Relaxed structures from a DFT study of interstitial F in amorphous In-Ga-Zn oxide (In:Ga:Zn = 3:2:1)

They can include metastable forms and reference structures, such as a clean host or a free molecule. Learned potentials proposed many of the starting structures, and made any amorphous part.

A periodic cell (FGa24In36O102Zn12, charge -1), relaxed in r2SCAN:
175
Lattice="13.0718 0 0 0 13.0718 0 0 0 13.0718" pbc="T T T"
In 4.561 5.945 0
In 1.241 6.55 0.02
O 9.025 1.515 0.3
O 3.633 2.654 0.344
O 9.499 6.612 0.326
O 2.184 10.664 0.316
In 2.361 12.767 0.278
O 4.512 0.012 0.351
O 11.024 3.852 0.433
In 12.654 2.624 0.455
Ga 11.094 5.68 0.539
Ga 5.899 8.932 0.472
Zn 9.687 8.504 0.616
O 7.783 9.173 0.654
Zn 9.175 3.397 0.757
O 6.544 6.13 0.861
O 11.745 0.885 1.246
Ga 5.016 1.723 1.236
Ga 2.39 3.703 1.245
Ga 1.074 9.462 1.174
O 2.985 5.53 1.298
Ga 5.521 11.883 1.378
O 7.299 12.309 1.395
O 12.641 10.569 1.641
O 1.007 7.697 1.723
O 0.608 3.251 2.208
F 5.755 3.306 2.203
O 1.952 0.238 2.25
O 11.579 6 2.273
O 5.61 8.804 2.289
O 8.674 4.04 2.514
O 9.81 8.997 2.542
O 4.296 11.204 2.503
In 7.089 5.368 2.72
O 5.128 0.908 2.921
O 3.025 3.431 3.029
In 7.63 9.026 3.027
O 1.968 9.827 2.977
Zn 8.331 12.652 3.045
Ga 11.44 0.658 3.06
O 10.312 12.292 3.066
Ga 3.987 9.367 3.167
In 11.232 10.367 3.221
In 1.169 11.723 3.331
O 8.273 6.944 3.446
In 12.611 4.63 3.49
In 3.367 5.635 3.54
O 11.06 2.428 3.596
In 1.508 1.925 3.714
In 10.454 7.144 3.686
O 3.279 7.697 3.683
Ga 9.27 2.875 3.763
O 8.212 1.368 3.858
O 5.431 5.258 3.876
In 1.133 7.954 3.861
O 7.64 11.024 3.853
O 13.013 0.508 4.053
In 4.668 2.681 4.135
O 12.116 8.519 4.109
O 1.223 5.819 4.158
In 4.285 12.397 4.199
O 12.643 11.146 4.612
O 3.162 1.3 4.848
O 4.425 10.104 4.827
O 11.249 5.446 4.862
O 0.307 3.28 5.11
O 7.259 8.829 5.158
O 2.362 11.754 5.162
O 3.464 4.597 5.505
O 9.444 3.134 5.632
Zn 7.991 7.12 5.572
Ga 7.863 10.578 5.623
O 5.919 2.911 5.743
In 7.614 1.644 5.835
In 11.509 2.495 5.82
O 9.867 7.504 5.832
Zn 12.555 9.583 5.875
Zn 2.765 9.91 5.887
Ga 12.692 12.63 5.873
In 5.46 5.163 6.035
Zn 5.489 9.038 6.01
O 11.045 0.457 6.052
In 1.481 4.857 6.095
O 1.282 8.7 6.054
O 7.492 5.437 6.2
O 9.6 10.411 6.199
O 4.982 12.821 6.168
O 7.901 12.644 6.319
O 5.051 7.207 6.356
Ga 11.348 6.418 6.451
In 2.869 0.133 6.645
O 0.821 0.688 6.745
O 12.281 11.239 7.118
O 13.012 5.775 7.155
O 11.892 8.204 7.183
O 6.674 10.44 7.24
In 9.949 12.183 7.228
In 8.761 4.344 7.329
Ga 6.293 12.251 7.282
O 3.867 9.298 7.494
In 9.943 8.835 7.628
O 8.022 2.424 7.739
O 10.395 5.523 7.83
O 11.928 2.701 7.92
Ga 4.139 7.362 7.911
O 1.967 3.993 7.95
In 0.667 7.862 8.09
O 3.121 1.528 8.185
In 0.901 2.174 8.234
O 4.834 5.279 8.186
O 8.105 8.102 8.346
In 3.965 3.387 8.403
O 2.461 6.832 8.412
O 2.914 11.992 8.467
O 6.578 0.026 8.87
O 9.418 0.166 8.934
Ga 3.676 10.395 8.942
O 10.356 10.57 8.916
In 11.955 4.763 9.011
Ga 12.178 11.075 8.956
Ga 6.984 1.805 9.102
O 8.074 4.965 9.338
In 6.71 9.303 9.268
In 10.83 1.522 9.518
O 5.728 3.068 9.491
O 5.211 7.678 9.472
O 12.245 12.876 9.459
O 0.042 9.625 9.637
O 0.028 6.542 9.732
Zn 8.881 6.816 9.665
Ga 2.987 0.315 9.753
In 6.116 5.698 9.834
O 5.274 10.729 9.825
In 1.863 5.371 9.859
O 10.439 7.878 9.851
Zn 8.114 12.217 9.901
O 10.457 3.539 9.997
O 1.33 1.211 10.081
O 0.378 3.734 10.107
O 2.776 9.328 10.115
O 3.031 3.548 10.485
O 4.497 0.92 10.639
O 8.087 2.069 10.616
Ga 8.786 3.805 10.631
Zn 9.803 9.608 10.586
O 8.034 10.369 10.655
Zn 3.777 7.968 10.933
Ga 13.047 0.268 11.129
O 7.472 6.945 11.075
In 12.17 7.943 11.096
O 2.8 12.129 11.245
Ga 1.519 2.812 11.322
In 1.49 10.341 11.346
In 5.059 12.131 11.424
In 4.796 2.847 11.485
O 11.482 1.268 11.606
O 5.382 4.865 11.572
O 2.71 6.377 11.562
O 7.2 12.714 11.611
O 13.035 11.696 11.896
Ga 7.6 1.302 12.271
O 8.381 4.343 12.306
O 10.792 9.242 12.264
O 12.334 6.29 12.437
O 0.697 8.654 12.356
O 1.024 1.322 12.524
Ga 7.876 6.094 12.637
O 4.733 7.951 12.605
O 1.201 3.996 12.817
In 7.991 11.12 12.824
O 9.988 11.841 12.791
O 6.193 2.175 12.927
O 5.708 10.698 12.931
Ga 10.498 0.493 13.019
Zn 11.691 10.83 12.999

A periodic cell (FGa24In36O102Zn12, charge -1), relaxed in HSE06:
175
Lattice="13.0718 0 0 0 13.0718 0 0 0 13.0718" pbc="T T T"
In 4.588 5.947 0.023
In 1.247 6.599 0.017
O 9.02 1.521 0.27
O 3.623 2.643 0.35
O 9.515 6.602 0.315
O 2.162 10.683 0.312
In 2.348 12.772 0.277
O 4.495 0.004 0.358
O 11.047 3.854 0.436
In 12.668 2.622 0.484
Ga 11.115 5.681 0.536
Ga 5.909 8.948 0.476
Zn 9.68 8.499 0.609
O 7.788 9.194 0.646
Zn 9.196 3.396 0.757
O 6.568 6.088 0.866
O 11.723 0.9 1.24
Ga 5.003 1.716 1.237
Ga 2.398 3.711 1.246
Ga 1.064 9.486 1.181
O 3.008 5.525 1.296
Ga 5.513 11.885 1.379
O 7.292 12.289 1.411
O 12.62 10.558 1.617
O 1.022 7.718 1.716
O 1.92 0.231 2.242
O 0.603 3.259 2.228
F 5.729 3.289 2.22
O 11.586 6.003 2.271
O 5.634 8.816 2.292
O 8.658 4.016 2.523
O 9.819 8.996 2.546
O 4.313 11.198 2.523
In 7.106 5.371 2.734
O 5.104 0.89 2.919
O 3.019 3.43 3.034
In 7.644 9.023 3.036
O 1.964 9.838 2.978
Ga 11.447 0.646 3.055
O 10.329 12.279 3.069
Zn 8.341 12.632 3.059
Ga 4.001 9.362 3.171
In 11.252 10.364 3.201
O 8.295 6.944 3.44
In 1.195 11.729 3.36
In 12.631 4.66 3.493
In 3.381 5.638 3.541
O 11.045 2.396 3.611
O 3.278 7.697 3.648
In 1.495 1.927 3.713
In 10.473 7.158 3.682
Ga 9.266 2.859 3.772
O 8.211 1.356 3.875
O 5.445 5.307 3.872
In 1.148 7.959 3.851
O 7.665 10.999 3.873
O 13.012 0.515 4.059
In 4.646 2.65 4.129
O 12.131 8.528 4.095
O 1.237 5.828 4.156
In 4.291 12.383 4.21
O 12.653 11.154 4.596
O 3.141 1.296 4.842
O 11.268 5.479 4.843
O 4.424 10.084 4.834
O 0.292 3.289 5.106
O 7.256 8.81 5.16
O 2.388 11.753 5.172
O 3.459 4.62 5.496
O 9.453 3.134 5.638
Zn 8.014 7.103 5.557
Ga 7.859 10.548 5.639
O 5.919 2.919 5.69
In 7.597 1.653 5.829
In 11.507 2.478 5.814
O 9.876 7.51 5.838
Zn 12.574 9.578 5.865
Zn 2.774 9.899 5.904
Ga 12.697 12.621 5.879
In 5.451 5.165 6.027
O 1.29 8.683 6.043
Zn 5.486 9.009 6.008
O 11.059 0.446 6.083
In 1.48 4.845 6.085
O 7.476 5.441 6.217
O 9.582 10.415 6.238
O 4.982 12.828 6.157
O 7.898 12.665 6.323
Ga 11.351 6.416 6.447
O 5.018 7.195 6.373
In 2.881 0.14 6.648
O 0.838 0.674 6.741
O 13.027 5.781 7.138
O 12.317 11.219 7.105
O 11.895 8.195 7.178
O 6.663 10.451 7.23
In 9.932 12.188 7.23
In 8.75 4.345 7.324
Ga 6.296 12.262 7.269
O 3.861 9.295 7.52
In 9.959 8.836 7.639
O 7.971 2.447 7.721
O 10.414 5.478 7.798
O 11.953 2.682 7.911
O 1.952 3.984 7.942
Ga 4.134 7.36 7.937
In 0.657 7.831 8.075
O 3.126 1.538 8.184
In 0.913 2.159 8.217
O 4.837 5.271 8.194
In 3.932 3.408 8.443
O 8.115 8.144 8.367
O 2.457 6.844 8.462
O 2.938 12.006 8.47
O 6.572 0.043 8.852
O 9.424 0.167 8.931
O 10.383 10.572 8.908
Ga 12.201 11.065 8.938
In 11.958 4.739 8.99
Ga 3.682 10.405 8.958
Ga 6.954 1.822 9.093
O 8.074 4.968 9.336
In 6.708 9.326 9.268
O 12.264 12.871 9.434
In 10.851 1.502 9.497
O 5.696 3.067 9.504
O 5.227 7.677 9.48
O 0.061 9.614 9.619
O 0.001 6.534 9.717
Zn 8.856 6.841 9.682
Ga 2.985 0.324 9.755
In 6.111 5.684 9.844
O 10.438 7.878 9.848
O 5.284 10.747 9.828
In 1.835 5.386 9.887
Zn 8.093 12.245 9.905
O 10.451 3.511 9.957
O 1.325 1.226 10.074
O 0.373 3.761 10.117
O 2.816 9.363 10.167
O 3.011 3.558 10.498
O 8.055 2.078 10.602
Ga 8.792 3.794 10.61
Zn 9.805 9.623 10.573
O 8.035 10.387 10.649
O 4.486 0.922 10.652
Zn 3.792 7.965 10.949
Ga 13.043 0.262 11.115
O 7.463 6.913 11.091
In 12.166 7.941 11.085
O 2.79 12.143 11.249
Ga 1.496 2.813 11.321
In 1.485 10.343 11.349
In 5.044 12.136 11.432
In 4.775 2.849 11.496
O 11.467 1.24 11.576
O 5.348 4.867 11.572
O 2.69 6.39 11.572
O 7.183 12.725 11.623
O 13.021 11.684 11.858
O 10.785 9.234 12.249
Ga 7.584 1.321 12.258
O 8.409 4.329 12.29
O 0.681 8.667 12.348
O 12.354 6.306 12.445
O 1.001 1.311 12.514
Ga 7.894 6.067 12.642
O 4.756 7.94 12.626
O 1.196 3.967 12.833
In 7.985 11.138 12.825
O 9.976 11.847 12.798
O 6.172 2.171 12.926
O 5.699 10.706 12.932
Ga 10.491 0.499 13.002
Zn 11.681 10.825 12.972
